Relaxed structures: bilayer TaS2Cl2

The layers stand free in vacuum.

The bilayer (8 Cl, 8 S and 4 Ta atoms), relaxed in r2SCAN+rVV10:
20
Lattice="6.2254 0 0 -3.1127 5.5383 0 0 0 25.92" pbc="T T F"
S 0.249 0 7.796
Cl 4.384 2.309 8.398
Cl 1.271 3.229 8.398
S 1.908 0 8.956
Ta 0.081 1.421 9.832
Ta 3.193 4.118 9.832
S 4.478 0 10.71
Cl 2.003 2.315 11.264
Cl -1.109 3.223 11.264
S 6.137 0 11.869
S 2.609 0 14.051
Cl 0.517 2.315 14.656
Cl 3.63 3.223 14.656
S 4.268 0 15.21
Ta 2.44 1.421 16.088
Ta -0.673 4.118 16.088
S 0.612 0 16.964
Cl 4.362 2.309 17.522
Cl 1.249 3.229 17.522
S 2.271 0 18.124

One layer alone (4 Cl, 4 S and 2 Ta atoms), relaxed in r2SCAN+rVV10:
10
Lattice="6.2254 0 0 -3.1127 5.5383 0 0 0 25.92" pbc="T T F"
S 2.607 0 14.051
Cl 0.519 2.311 14.654
Cl 3.632 3.227 14.654
S 4.266 0 15.21
Ta 2.44 1.42 16.088
Ta -0.673 4.118 16.088
S 0.613 0 16.965
Cl 4.361 2.311 17.522
Cl 1.248 3.228 17.522
S 2.272 0 18.125
